Relaxed structures from a DFT study of these cases:
- a Ga vacancy near the interface of amorphous SiO2 on amorphous InGaZnO4
- a Ga vacancy with added 2 H near the interface of amorphous SiO2 on amorphous InGaZnO4

They can include metastable forms and reference structures, such as a clean host or a free molecule. Learned potentials proposed many of the starting structures, and made any amorphous part.

A periodic cell (Ga19H2In20O150Si35Zn20, charge +2, net moment 1 μB), relaxed in r2SCAN:
246
Lattice="11 0 0 0 11 0 0 0 26.3236" pbc="T T T"
O 6.895 4.531 0.039
Si 9.346 10.089 0.102
O 7.647 9.968 0.183
O 4.684 10.26 0.258
O 6.722 1.885 0.416
O 9.79 0.54 0.539
Zn 8.854 2.137 0.568
O 4.647 3.749 0.6
Zn 0.47 5.766 0.58
O 1.577 7.438 0.554
Ga 6.295 0.143 0.738
O 2.097 2.487 0.732
O 2.005 10.369 0.824
In 5.448 5.796 0.97
O 9.571 5.987 1.043
O 10.04 9.012 1.135
O 6.697 7.465 1.178
Zn 3.031 3.876 1.918
In 8.691 7.575 1.926
Ga 0.925 8.756 1.87
In 1.843 0.992 2.178
O 9.159 3.156 2.192
O 1.103 4.738 2.226
O 6.089 10.858 2.527
Zn 4.58 9.439 2.576
O 4.329 5.427 2.713
Ga 10.75 3.622 2.918
O 2.667 8.483 2.852
O 10.947 7.509 3.107
O 6.09 2.9 3.242
O 0.703 10.299 3.167
O 3.482 10.954 3.297
Zn 7.911 2.437 3.405
O 3.22 2.559 3.376
O 0.596 2.094 3.538
Zn 3.679 7.034 3.711
O 8.196 8.608 3.691
Ga 5.575 4.554 3.83
In 5.009 1.262 3.933
O 7.05 5.661 3.908
Zn 0.831 5.947 3.868
Zn 7.385 10.326 3.915
O 5.148 8.294 4.16
Ga 2.236 9.868 4.16
O 8.555 0.858 4.323
O 10.364 4.56 4.534
In 10.64 0.608 4.719
Zn 6.843 7.455 4.784
In 9.976 8.179 4.831
Ga 2.45 2.245 5.029
O 2.427 6.197 4.953
O 6.117 10.993 5.321
O 1.781 0.557 5.434
In 8.424 4.978 5.363
O 4.817 4.691 5.51
O 2.709 9.035 5.718
O 4.215 1.974 5.831
O 7.263 3.242 5.785
O 10.668 9.823 5.805
O 8.582 6.999 5.881
Zn 5.016 9.35 5.883
O 1.817 3.589 6.157
O 0.222 7.003 6.171
Ga 3.128 4.952 6.251
In 7.848 1.271 6.438
O 10.07 1.876 6.372
Zn 10.85 3.678 6.374
Ga 1.95 7.528 6.476
Ga 5.626 3.555 6.796
O 6.182 7.957 6.817
O 9.37 4.808 7.336
In 2.026 10.478 7.266
Ga 4.508 0.96 7.382
O 3.181 6.438 7.411
O 8.164 10.442 7.411
Ga 10.06 6.606 7.584
Zn 10.034 9.827 7.635
O 4.329 10.151 7.585
O 6.032 1.866 7.776
O 3.886 3.909 7.846
Ga 7.525 8.743 7.807
Zn 5.224 6.663 7.946
O 6.371 4.915 7.974
O 1.621 8.602 8.199
O 2.859 1.204 8.262
O 9.244 8.117 8.318
O 0.32 0.02 8.443
Zn 10.306 1.673 8.354
O 8.418 2.211 8.534
Ga 2.4 2.964 8.49
O 0.574 3.203 8.708
Ga 7.967 4.107 8.678
O 0.412 6.054 8.814
In 2.313 6.907 9.404
O 4.411 7.612 9.498
Ga 6.811 1.501 9.614
O 6.894 8.977 9.551
Zn 4.896 4.168 9.673
In 4.819 9.596 9.74
Ga 10.788 4.566 9.756
Zn 1.01 9.593 9.949
O 5.212 0.601 10.086
O 6.612 3.312 10.117
O 8.993 4.689 10.082
O 3.207 3.011 10.24
H 6.912 7.004 10.441
O 3.627 5.537 10.53
O 2.847 10.086 10.704
O 10.386 10.327 10.707
In 8.467 9.548 10.755
In 3.236 1.084 10.912
O 6.487 6.278 10.919
O 7.914 0.797 11.01
O 1.464 7.976 11.085
O 0.73 4.959 11.304
O 10.074 2.638 11.415
Ga 4.785 6.774 11.369
Zn 2.595 4.252 11.56
O 9.256 7.53 11.569
Ga 10.607 0.902 11.672
In 8.101 3.208 11.699
O 1.356 1.418 11.934
H 7.246 5.532 12.042
O 4.742 8.54 12.058
In 0.259 6.827 12.343
O 5.778 2.616 12.538
O 7.549 9.408 12.64
In 2.72 8.972 12.73
Zn 0.152 3.788 12.774
O 7.555 4.915 12.773
O 3.681 0.992 13.026
Zn 7.901 0.376 13.066
O 4.504 5.756 13.101
O 9.904 0.029 13.213
O 2.335 4.28 13.448
Zn 8.442 7.811 13.421
Si 5.143 1.447 13.526
O 2.174 6.975 13.472
Ga 5.785 9.204 13.527
O 10.337 5.435 13.613
O 10.36 8.366 13.56
O 6.039 0.119 13.663
O 8.302 2.201 13.73
O 1.295 10.181 13.813
Si 3.052 5.675 13.937
In 1.782 1.371 14.006
In 5.918 4.35 13.95
Si 10.704 9.868 14.055
O 10.952 2.521 14.184
O 6.689 7.789 14.414
O 4.078 9.273 14.507
O 5.163 2.538 14.735
Si 9.456 2.501 14.854
Si 9.798 5.413 15.144
O 8.687 6.614 15.326
O 9.11 3.982 15.426
O 3.427 5.65 15.504
O 6.345 5.35 15.609
O 10.175 9.984 15.576
Si 7.057 6.76 15.654
O 2.404 1.895 15.815
O 9.528 1.475 16.086
O 0.045 5.626 16.128
Si 4.047 9.668 16.109
O 5.307 10.656 16.3
O 2.709 10.431 16.596
O 7.806 10.652 16.639
Si 9.387 10.953 16.615
O 4.398 3.707 17.021
Si 3.608 5.106 17.031
Si 2.522 0.979 17.127
O 6.728 7.423 17.084
O 4.279 8.4 17.058
Si 6.437 0.178 17.324
O 6.292 1.793 17.411
O 2.111 4.938 17.642
Si 0.576 5.456 17.64
Si 5.309 7.474 17.895
O 1.212 1.106 18.048
Si 4.952 2.535 17.976
O 4.513 6.074 17.972
O 3.782 1.413 18.058
O 10 10.733 18.079
O 0.509 6.936 18.295
O 10.611 4.453 18.469
O 6.298 10.579 18.817
Si 10.95 0.709 18.957
O 10.046 2.007 19.298
O 5.718 8.072 19.349
O 5.326 3.137 19.428
O 2.526 8.002 19.659
Si 10.349 3.516 19.765
Si 1.05 7.33 19.754
Si 5.76 9.589 19.966
O 0.445 10.99 20.303
O 3.121 4.134 20.442
O 4.221 9.891 20.376
O 0.063 8.387 20.476
O 1.169 5.99 20.643
O 0.676 3.443 20.684
Si 4.691 3.894 20.691
O 9.121 4.081 20.683
O 5.333 5.367 20.92
Si 3.242 8.734 20.923
Si 1.732 4.562 21.123
Si 0.556 9.717 21.277
O 6.604 9.751 21.329
O 4.006 7.598 21.802
O 2.079 9.459 21.781
O 4.912 3.02 22.034
Si 5.018 6.386 22.135
Si 8.802 3.954 22.263
O 7.505 3.035 22.525
O 6.448 7 22.534
O 10.684 9.968 22.59
O 1.91 4.669 22.724
Si 6.636 10.37 22.844
O 5.984 0.848 22.899
O 8.889 8.065 22.872
Si 6.068 2.445 23
O 10.137 3.41 22.999
O 8.534 5.411 22.99
Si 7.872 6.879 23.242
O 8.209 10.606 23.178
O 4.38 5.508 23.371
Si 9.383 9.532 23.396
Si 2.927 4.999 23.919
O 5.948 9.422 23.946
O 5.768 2.911 24.532
Si 10.559 3.408 24.563
O 0.716 2.304 24.807
O 2.969 3.629 24.808
O 2.382 6.275 24.779
O 7.638 6.91 24.865
O 9.746 9.51 24.968
O 2.852 9.032 25.119
O 2.975 0.864 25.189
O 10.903 4.889 25.189
O 9.117 3.147 25.313
Si 2.217 2.317 25.433
In 8.725 5.245 25.667
Si 2.778 7.516 25.742
In 6.227 8.404 25.657
Si 3.119 10.415 25.952
Si 5.947 3.209 26.105
O 4.336 7.248 26.23

A periodic cell (Ga19H2In20O150Si35Zn20, net moment 1 μB), relaxed in r2SCAN:
246
Lattice="11 0 0 0 11 0 0 0 26.3236" pbc="T T T"
O 6.872 4.558 0.005
Si 9.317 10.104 0.112
O 7.623 9.985 0.179
O 4.717 10.293 0.154
O 6.709 1.909 0.402
O 9.75 0.572 0.484
O 1.552 7.475 0.54
O 4.634 3.773 0.587
Zn 0.46 5.784 0.61
Ga 6.282 0.174 0.739
Zn 8.826 2.172 0.658
O 2.142 2.519 0.747
O 2.046 10.43 0.819
In 5.422 5.813 0.96
O 9.559 6.026 1.031
O 6.687 7.467 1.171
O 10.012 9.047 1.162
Ga 0.911 8.758 1.906
Zn 3.009 3.898 1.983
In 8.677 7.587 1.952
In 1.86 1.024 2.207
O 9.058 3.242 2.238
O 1.072 4.757 2.237
O 6.077 10.838 2.508
Zn 4.6 9.434 2.642
O 4.316 5.432 2.705
O 2.66 8.486 2.845
Ga 10.691 3.649 2.925
O 10.927 7.512 3.117
O 0.715 10.298 3.15
O 6.034 2.897 3.189
O 3.495 10.959 3.299
O 0.483 2.07 3.412
O 3.172 2.564 3.439
Zn 7.881 2.528 3.56
Zn 3.651 7.032 3.727
O 8.189 8.601 3.705
Ga 5.581 4.557 3.813
O 7.046 5.678 3.943
Zn 0.796 5.949 3.926
Zn 7.399 10.336 3.909
In 5.023 1.253 3.977
O 5.129 8.264 4.161
Ga 2.234 9.882 4.163
O 8.568 0.854 4.296
O 10.349 4.589 4.547
In 10.652 0.631 4.709
Zn 6.824 7.472 4.818
In 9.974 8.209 4.856
O 2.421 6.186 4.963
Ga 2.561 2.244 5.157
O 6.109 10.94 5.273
O 1.797 0.582 5.405
O 4.795 4.638 5.476
In 8.398 5.032 5.454
O 7.314 3.204 5.619
O 2.73 9.034 5.699
O 10.766 9.828 5.782
O 4.276 1.943 5.918
O 8.582 7.067 5.943
Zn 4.991 9.367 5.892
O 1.857 3.596 6.232
O 0.231 7.021 6.18
O 10.114 1.892 6.35
Ga 3.156 4.977 6.275
In 7.931 1.28 6.425
Zn 10.866 3.693 6.385
Ga 1.961 7.551 6.515
Ga 5.651 3.519 6.748
O 6.163 7.959 6.801
O 8.248 10.364 7.173
O 9.439 4.83 7.328
In 2.053 10.495 7.253
O 3.208 6.446 7.419
Ga 4.561 0.965 7.626
Ga 10.097 6.631 7.625
Zn 10.087 9.848 7.622
O 4.295 10.149 7.585
O 6.145 1.868 7.669
O 6.542 4.951 7.708
Ga 7.544 8.754 7.734
O 3.966 3.925 7.892
Zn 5.306 6.604 7.97
O 2.825 1.255 8.244
O 1.661 8.594 8.183
O 0.377 0.014 8.422
Zn 10.37 1.668 8.367
O 9.258 8.144 8.384
O 8.471 2.189 8.501
Ga 2.404 3.016 8.481
O 0.58 3.236 8.715
Ga 7.965 4.1 8.68
O 0.449 6.081 8.832
In 2.352 6.944 9.436
O 6.929 9.155 9.446
O 4.484 7.57 9.498
Ga 6.848 1.513 9.56
In 4.849 9.571 9.731
O 5.142 0.671 9.763
Zn 4.838 4.104 9.801
Ga 10.774 4.595 9.753
O 6.604 3.357 9.951
O 8.989 4.715 10.047
Zn 1.024 9.659 9.963
O 3.155 3.023 10.26
O 3.606 5.541 10.579
In 8.619 9.169 10.65
O 2.909 10.082 10.688
O 10.332 10.317 10.683
H 7.225 6.634 10.77
In 3.225 1.091 10.923
O 6.458 6.066 10.934
O 7.849 0.919 11.027
O 1.438 8.005 11.085
O 0.683 4.961 11.322
O 9.956 2.602 11.428
Ga 4.827 6.729 11.41
Zn 2.52 4.262 11.594
O 9.126 7.343 11.565
Ga 10.542 0.875 11.676
In 7.918 3.056 11.752
O 1.311 1.389 11.894
O 4.75 8.51 12.041
H 7.168 5.36 12.182
In 0.145 6.867 12.301
O 5.79 2.525 12.368
O 7.553 9.398 12.505
Zn 10.956 3.785 12.718
In 2.7 8.937 12.73
O 7.521 4.758 12.892
Zn 7.908 0.294 12.997
O 3.687 1.014 13
O 4.525 5.736 13.142
O 9.9 10.993 13.243
O 2.163 6.939 13.427
Zn 8.485 7.831 13.36
Si 5.185 1.493 13.487
O 2.378 4.235 13.486
Ga 5.783 9.205 13.491
O 6.032 0.085 13.583
O 10.317 5.44 13.625
O 10.399 8.357 13.669
O 8.262 2.076 13.816
O 1.325 10.206 13.805
Si 3.052 5.662 13.932
In 1.807 1.46 13.964
In 5.84 4.173 14.042
O 10.913 2.514 14.147
Si 10.746 9.866 14.093
O 6.758 7.841 14.378
O 4.088 9.242 14.495
O 5.134 2.398 14.806
Si 9.447 2.461 14.869
Si 9.766 5.388 15.141
O 9.084 3.952 15.417
O 8.666 6.582 15.362
O 3.365 5.694 15.522
O 6.266 5.398 15.572
Si 7.039 6.768 15.609
O 10.261 10.027 15.633
O 2.19 1.933 15.859
O 0.012 5.592 16.142
Si 4.056 9.684 16.078
O 9.594 1.506 16.161
O 5.345 10.629 16.277
O 2.723 10.468 16.534
O 7.844 10.679 16.628
Si 9.428 10.975 16.64
O 4.382 3.749 17.026
Si 3.584 5.139 17.029
O 6.696 7.46 17.033
Si 2.483 0.991 17.106
O 4.241 8.436 17.071
Si 6.459 0.194 17.286
O 6.306 1.804 17.402
Si 0.556 5.458 17.641
O 2.097 4.961 17.676
Si 4.947 2.543 17.919
Si 5.295 7.5 17.861
O 3.78 1.424 17.99
O 4.492 6.107 17.974
O 9.985 10.73 18.132
O 1.255 1.026 18.153
O 0.48 6.947 18.292
O 10.6 4.469 18.504
O 6.316 10.595 18.789
Si 10.945 0.696 19.005
O 10.057 2.014 19.323
O 5.728 8.084 19.322
O 5.311 3.114 19.4
O 2.52 8.03 19.625
Si 1.054 7.34 19.735
Si 10.346 3.522 19.787
Si 5.778 9.603 19.928
O 4.239 9.903 20.353
O 0.376 10.998 20.389
O 3.116 4.103 20.451
O 0.074 8.383 20.491
O 1.204 6.001 20.62
O 0.666 3.458 20.716
Si 4.691 3.865 20.667
O 9.119 4.079 20.715
O 5.325 5.343 20.896
Si 3.257 8.744 20.886
Si 1.738 4.572 21.122
Si 0.566 9.701 21.311
O 6.624 9.767 21.292
O 4.014 7.592 21.753
O 2.107 9.466 21.763
O 4.928 2.997 22.013
Si 5.019 6.378 22.098
Si 8.804 3.95 22.295
O 7.51 3.026 22.548
O 6.458 6.98 22.481
O 1.905 4.708 22.72
O 10.74 9.893 22.664
Si 6.669 10.36 22.815
O 6.008 0.835 22.909
O 8.886 8.048 22.87
Si 6.068 2.435 23.003
O 10.131 3.406 23.041
O 8.526 5.406 23.02
O 8.249 10.6 23.13
Si 7.852 6.878 23.245
O 4.378 5.524 23.349
Si 9.39 9.504 23.411
Si 2.922 5.04 23.915
O 6.005 9.379 23.895
O 5.742 2.913 24.524
Si 10.556 3.427 24.608
O 0.725 2.335 24.844
O 2.962 3.676 24.805
O 2.383 6.329 24.754
O 7.598 6.922 24.858
O 9.705 9.479 24.99
O 2.836 9.074 25.107
O 2.985 0.912 25.163
O 10.904 4.919 25.198
O 9.127 3.168 25.374
Si 2.234 2.358 25.451
In 8.71 5.269 25.673
Si 2.759 7.562 25.738
In 6.204 8.443 25.671
Si 3.131 10.463 25.933
Si 5.931 3.227 26.097
O 4.314 7.284 26.23

A periodic cell (Ga19H2In20O150Si35Zn20, charge +1), relaxed in r2SCAN:
246
Lattice="11 0 0 0 11 0 0 0 26.3236" pbc="T T T"
O 6.857 4.556 0.012
Si 9.289 10.119 0.117
O 7.592 9.995 0.19
O 4.616 10.3 0.336
O 6.679 1.915 0.403
O 9.721 0.577 0.526
O 4.609 3.789 0.587
Zn 0.454 5.784 0.618
O 1.531 7.478 0.561
Zn 8.796 2.184 0.687
O 2.066 2.56 0.749
Ga 6.262 0.185 0.756
O 1.92 10.44 0.822
In 5.422 5.818 0.956
O 9.559 5.999 1.085
O 6.736 7.438 1.184
O 9.979 9.05 1.163
Ga 0.84 8.82 1.892
Zn 2.982 3.943 1.952
In 8.709 7.572 2.031
In 1.773 1.072 2.194
O 9.078 3.182 2.303
O 1.045 4.802 2.29
Zn 4.495 9.524 2.477
O 6.081 10.911 2.539
O 4.314 5.476 2.703
O 2.514 8.539 2.852
Ga 10.662 3.713 3
O 3.427 0.009 3.242
O 6.051 2.972 3.194
O 10.806 7.576 3.172
O 0.637 10.393 3.168
O 3.181 2.609 3.373
O 0.554 2.186 3.584
Zn 3.56 7.083 3.636
Zn 7.877 2.573 3.656
Ga 5.563 4.609 3.826
O 8.126 8.598 3.8
In 4.977 1.316 3.883
O 7.048 5.728 4.03
Zn 0.719 6.021 3.958
O 5.021 8.356 3.997
Zn 7.324 10.36 3.974
Ga 2.184 9.947 4.162
O 8.533 0.849 4.366
O 10.236 4.678 4.594
In 10.627 0.65 4.741
Zn 6.643 7.52 4.685
O 2.394 6.23 4.931
Ga 2.449 2.3 5.043
In 9.915 8.268 4.954
O 5.974 0.006 5.307
O 1.817 0.599 5.416
O 4.8 4.722 5.494
O 7.3 3.203 5.658
In 8.264 5.131 5.65
O 2.728 9.07 5.683
O 4.242 2.061 5.806
Zn 4.9 9.35 5.811
O 10.813 9.857 5.84
O 1.826 3.634 6.183
Ga 3.122 4.999 6.232
O 0.225 7.03 6.183
O 8.584 7.199 6.249
Zn 10.833 3.738 6.331
O 10.109 1.919 6.375
In 7.907 1.264 6.472
Ga 1.957 7.581 6.482
O 6.085 7.93 6.638
Ga 5.619 3.534 6.744
O 8.237 10.278 7.089
Ga 4.572 0.92 7.276
In 2.041 10.508 7.271
O 9.457 4.847 7.395
O 3.176 6.458 7.388
Ga 7.631 8.569 7.55
O 6.61 4.973 7.642
O 4.321 10.133 7.566
O 6.079 1.847 7.699
Ga 10.152 6.667 7.679
Zn 10.078 9.918 7.673
O 3.974 3.961 7.878
Zn 5.238 6.644 7.868
O 2.939 1.24 8.178
O 1.65 8.605 8.173
Zn 10.384 1.716 8.363
O 0.393 0.064 8.472
O 8.45 2.163 8.49
Ga 2.467 2.973 8.483
O 9.394 8.199 8.491
O 0.645 3.213 8.739
Ga 7.972 4.076 8.676
O 0.467 6.056 8.874
O 6.961 8.871 9.305
In 2.353 6.953 9.42
O 4.47 7.541 9.464
Ga 6.799 1.53 9.593
In 4.928 9.529 9.651
Zn 4.841 4.143 9.779
Ga 10.817 4.551 9.772
O 6.593 3.38 9.933
O 5.276 0.541 10.017
Zn 1.051 9.646 9.978
O 9.019 4.571 10.093
O 3.221 2.968 10.258
H 6.923 6.729 10.416
In 8.678 8.967 10.518
O 3.565 5.526 10.561
O 2.936 10.035 10.655
O 10.328 10.261 10.672
In 3.331 1.027 10.918
O 6.427 6.066 10.911
O 7.941 1.069 11.029
O 1.454 7.987 11.094
O 0.711 4.914 11.344
Ga 4.786 6.691 11.412
O 10.104 2.571 11.48
Zn 2.557 4.201 11.575
O 9.214 7.251 11.575
Ga 10.617 0.804 11.668
In 8.05 3.137 11.711
O 1.391 1.291 11.897
O 4.768 8.463 12.036
H 7.263 5.433 12.135
In 0.196 6.832 12.332
O 5.86 2.532 12.391
O 7.584 9.384 12.37
In 2.737 8.917 12.713
Zn 0.106 3.755 12.787
O 7.574 4.81 12.847
Zn 7.971 0.272 12.893
O 3.763 0.986 13.011
O 4.517 5.667 13.115
O 9.94 10.954 13.235
Zn 8.508 7.839 13.289
O 2.192 6.914 13.424
Ga 5.828 9.195 13.444
Si 5.261 1.461 13.487
O 2.344 4.206 13.468
O 6.121 0.067 13.577
O 10.376 5.385 13.643
O 10.413 8.318 13.685
O 8.319 2.06 13.769
O 1.349 10.153 13.824
Si 3.052 5.619 13.928
In 1.862 1.356 13.966
In 5.908 4.186 13.994
Si 10.763 9.824 14.108
O 10.965 2.463 14.169
O 6.833 7.861 14.347
O 4.138 9.25 14.47
O 5.226 2.402 14.789
Si 9.476 2.425 14.861
Si 9.795 5.355 15.151
O 9.1 3.915 15.398
O 8.701 6.549 15.367
O 6.277 5.424 15.521
O 3.374 5.648 15.509
Si 7.082 6.778 15.587
O 10.263 9.999 15.637
O 2.266 1.928 15.832
O 9.605 1.471 16.15
Si 4.092 9.68 16.059
O 0.036 5.543 16.154
O 5.366 10.64 16.279
O 2.751 10.464 16.506
O 7.855 10.662 16.669
Si 9.438 10.945 16.656
O 4.407 3.733 17.02
Si 3.605 5.122 17.028
O 6.718 7.463 17.007
O 4.265 8.428 17.046
Si 2.515 0.98 17.097
Si 6.469 0.187 17.315
O 6.321 1.8 17.424
O 2.123 4.956 17.686
Si 0.575 5.434 17.659
Si 5.319 7.496 17.845
Si 4.961 2.54 17.939
O 3.796 1.416 17.997
O 4.523 6.099 17.95
O 1.26 1.028 18.104
O 10.017 10.705 18.137
O 0.469 6.925 18.296
O 10.628 4.435 18.516
O 6.304 10.596 18.816
Si 10.978 0.68 18.998
O 10.084 1.987 19.328
O 5.74 8.079 19.308
O 5.299 3.123 19.416
O 2.498 7.998 19.637
Si 1.022 7.33 19.745
Si 10.364 3.494 19.802
Si 5.757 9.588 19.942
O 4.209 9.874 20.34
O 0.447 10.989 20.37
O 3.116 4.161 20.464
O 0.049 8.389 20.488
O 1.145 5.995 20.641
O 0.678 3.441 20.742
Si 4.684 3.881 20.683
O 9.119 4.041 20.709
O 5.358 5.339 20.928
Si 3.238 8.715 20.894
Si 1.725 4.583 21.142
Si 0.563 9.696 21.312
O 6.57 9.743 21.329
O 4.01 7.574 21.758
O 2.091 9.424 21.788
O 4.893 2.996 22.022
Si 5.024 6.375 22.122
Si 8.785 3.94 22.285
O 7.481 3.03 22.547
O 6.444 7.007 22.528
O 10.711 9.928 22.645
O 1.896 4.728 22.739
Si 6.63 10.361 22.842
O 5.975 0.838 22.916
O 8.887 8.057 22.877
Si 6.041 2.438 23.005
O 8.52 5.409 22.978
O 10.1 3.398 23.055
O 8.212 10.599 23.139
Si 7.865 6.873 23.239
O 4.378 5.521 23.372
Si 9.374 9.523 23.408
Si 2.919 5.041 23.931
O 5.962 9.42 23.965
O 5.717 2.92 24.526
Si 10.532 3.423 24.616
O 0.701 2.326 24.833
O 2.946 3.668 24.812
O 2.396 6.322 24.796
O 7.632 6.909 24.861
O 9.686 9.512 24.992
O 2.821 9.081 25.148
O 2.967 0.916 25.219
O 10.889 4.915 25.212
O 9.111 3.169 25.402
Si 2.2 2.365 25.456
In 8.709 5.269 25.713
In 6.258 8.405 25.679
Si 2.751 7.565 25.772
Si 3.065 10.466 25.987
Si 5.904 3.234 26.096
O 4.314 7.315 26.276

A periodic cell (Ga19H2In20O150Si35Zn20, charge +1, net moment 2 μB), relaxed in r2SCAN:
246
Lattice="11 0 0 0 11 0 0 0 26.3236" pbc="T T T"
O 6.856 4.549 0.025
Si 9.293 10.131 0.109
O 7.596 9.996 0.198
O 6.675 1.91 0.426
O 4.611 10.313 0.383
O 9.718 0.589 0.529
O 4.604 3.785 0.595
Zn 0.454 5.804 0.627
O 1.545 7.486 0.568
Zn 8.793 2.194 0.705
Ga 6.274 0.178 0.798
O 2.052 2.579 0.756
O 1.898 10.446 0.827
In 5.427 5.817 0.959
O 9.562 6.022 1.109
O 9.989 9.057 1.146
O 6.751 7.435 1.182
Ga 0.842 8.845 1.892
Zn 2.971 3.965 1.956
In 8.712 7.604 2.058
In 1.745 1.091 2.194
O 9.066 3.2 2.317
O 1.044 4.827 2.298
Zn 4.497 9.534 2.497
O 6.102 10.93 2.593
O 4.314 5.484 2.703
O 2.502 8.563 2.867
Ga 10.656 3.738 3.004
O 3.416 0.033 3.208
O 6.056 3.007 3.197
O 10.79 7.61 3.183
O 0.627 10.415 3.182
O 3.167 2.634 3.377
O 0.529 2.199 3.568
Zn 3.544 7.088 3.611
Zn 7.874 2.59 3.681
In 4.952 1.357 3.836
Ga 5.58 4.646 3.835
O 8.117 8.658 3.822
O 7.082 5.748 4.015
Zn 0.706 6.055 3.973
O 5.024 8.333 3.983
Zn 7.274 10.402 4.116
Ga 2.183 9.985 4.17
O 8.507 0.879 4.442
O 10.253 4.7 4.603
Zn 6.662 7.531 4.685
In 10.639 0.68 4.756
O 2.391 6.268 4.933
In 9.916 8.33 4.967
Ga 2.496 2.342 5.072
O 1.873 0.637 5.415
O 5.757 10.991 5.368
O 4.847 4.809 5.512
O 7.319 3.228 5.665
In 8.285 5.154 5.653
O 2.727 9.1 5.688
O 4.328 2.176 5.785
Zn 4.817 9.235 5.829
O 10.864 9.894 5.857
O 1.883 3.687 6.188
Ga 3.159 5.067 6.227
O 0.223 7.072 6.186
O 8.599 7.224 6.241
O 10.197 1.965 6.392
Zn 10.89 3.795 6.351
Ga 1.949 7.618 6.494
In 8.054 1.382 6.564
O 6.108 7.923 6.642
Ga 5.629 3.538 6.742
O 8.287 10.311 6.977
Ga 4.731 0.819 7.061
In 2.089 10.563 7.304
O 9.488 4.876 7.392
O 3.188 6.511 7.396
Ga 7.633 8.645 7.528
O 6.657 4.965 7.639
O 4.328 10.097 7.599
O 6.149 1.794 7.721
Ga 10.135 6.706 7.675
Zn 10.108 9.958 7.694
O 4.057 4.031 7.903
Zn 5.334 6.602 7.896
O 3.081 1.279 8.076
O 1.661 8.638 8.188
Zn 10.474 1.778 8.414
O 0.437 0.105 8.49
O 8.542 2.259 8.521
Ga 2.581 2.981 8.469
O 9.361 8.238 8.494
O 0.749 3.269 8.723
Ga 8.007 4.118 8.699
O 0.447 6.107 8.875
O 6.958 9.09 9.238
In 2.331 6.977 9.412
O 4.555 7.518 9.47
Ga 6.754 1.509 9.623
In 4.919 9.556 9.653
Zn 4.902 4.267 9.787
Ga 10.866 4.563 9.761
O 6.639 3.365 9.986
Zn 1.029 9.643 9.995
O 9.05 4.73 10.091
O 5.251 0.549 10.15
O 3.294 2.983 10.264
O 6.153 5.905 10.506
In 8.594 9.005 10.522
O 3.425 5.588 10.589
O 2.942 10.016 10.641
O 10.282 10.224 10.652
In 3.292 1.024 10.899
O 7.909 1.038 11.005
H 8.982 6.319 10.964
O 1.464 8 11.125
O 10.182 2.593 11.329
O 0.722 4.935 11.344
Ga 4.72 6.664 11.414
O 9.242 7.135 11.455
Ga 10.574 0.808 11.591
In 8.178 3.086 11.641
Zn 2.536 4.171 11.564
O 1.375 1.221 11.874
H 7.174 5.412 11.882
O 4.766 8.415 12.038
In 0.302 6.79 12.373
O 7.567 9.247 12.378
O 5.748 2.535 12.502
O 7.503 4.85 12.614
In 2.748 8.94 12.711
Zn 7.943 0.24 12.824
Zn 0.115 3.735 12.773
O 3.712 0.876 13.031
O 4.546 5.651 13.112
O 9.925 10.988 13.198
Zn 8.506 7.764 13.334
Ga 5.859 9.113 13.429
Si 5.193 1.325 13.49
O 2.37 4.199 13.467
O 2.231 6.91 13.462
O 10.369 8.323 13.53
O 6.121 0.007 13.57
O 10.33 5.39 13.622
O 8.315 2.154 13.672
O 1.311 10.109 13.834
In 5.967 4.218 13.925
Si 3.08 5.596 13.936
In 1.776 1.295 13.955
Si 10.708 9.815 14.036
O 10.965 2.452 14.173
O 6.788 7.768 14.381
O 4.138 9.219 14.464
O 5.257 2.394 14.722
Si 9.454 2.426 14.808
Si 9.812 5.335 15.153
O 9.111 3.907 15.406
O 8.727 6.542 15.378
O 6.365 5.313 15.527
O 3.431 5.616 15.511
Si 7.1 6.712 15.616
O 10.163 9.922 15.559
O 2.405 1.834 15.769
O 9.506 1.415 16.059
O 0.074 5.516 16.131
Si 4.085 9.632 16.056
O 5.32 10.652 16.265
O 2.739 10.377 16.557
Si 9.385 10.898 16.59
O 7.807 10.593 16.67
O 4.414 3.678 17.009
Si 3.62 5.076 17.03
O 4.323 8.377 17.027
Si 2.535 0.926 17.077
O 6.745 7.356 17.053
Si 6.437 0.152 17.314
O 6.301 1.768 17.423
Si 0.587 5.393 17.647
O 2.134 4.911 17.672
Si 5.336 7.44 17.866
O 1.232 1.042 18.018
O 3.782 1.375 18.025
Si 4.947 2.5 17.965
O 4.529 6.047 17.965
O 10.013 10.686 18.057
O 0.471 6.882 18.283
O 10.64 4.392 18.5
O 6.264 10.562 18.812
Si 10.972 0.653 18.928
O 10.082 1.95 19.304
O 5.734 8.044 19.325
O 5.285 3.104 19.43
O 2.481 7.952 19.639
Si 1.001 7.291 19.74
Si 10.367 3.454 19.79
Si 5.73 9.56 19.948
O 4.179 9.841 20.331
O 0.463 10.937 20.281
O 3.108 4.155 20.472
O 0.022 8.353 20.469
O 1.11 5.959 20.641
O 0.677 3.403 20.74
Si 4.675 3.874 20.695
O 9.121 3.997 20.695
O 5.354 5.331 20.932
Si 3.211 8.684 20.893
Si 1.71 4.557 21.149
Si 0.538 9.675 21.27
O 6.538 9.735 21.335
O 3.991 7.557 21.765
O 2.056 9.394 21.775
O 4.884 2.996 22.037
Si 5.017 6.367 22.128
Si 8.781 3.932 22.274
O 6.431 7.011 22.536
O 7.476 3.024 22.55
O 10.673 9.95 22.587
O 1.886 4.718 22.744
Si 6.606 10.359 22.846
O 5.953 0.836 22.917
O 8.515 5.416 22.923
O 8.874 8.065 22.876
Si 6.036 2.435 23.016
O 10.092 3.406 23.062
O 8.189 10.605 23.131
Si 7.863 6.867 23.227
O 4.373 5.51 23.375
Si 9.36 9.537 23.39
Si 2.911 5.043 23.935
O 5.949 9.421 23.978
O 5.721 2.91 24.54
Si 10.525 3.434 24.625
O 0.697 2.337 24.837
O 2.941 3.676 24.822
O 2.395 6.335 24.789
O 7.638 6.891 24.852
O 9.688 9.543 24.972
O 2.967 0.925 25.243
O 10.881 4.927 25.221
O 2.836 9.092 25.165
O 9.109 3.179 25.416
Si 2.194 2.375 25.466
In 8.709 5.276 25.75
In 6.274 8.398 25.68
Si 2.76 7.57 25.775
Si 3.065 10.474 26.012
Si 5.902 3.227 26.11
O 4.324 7.311 26.271
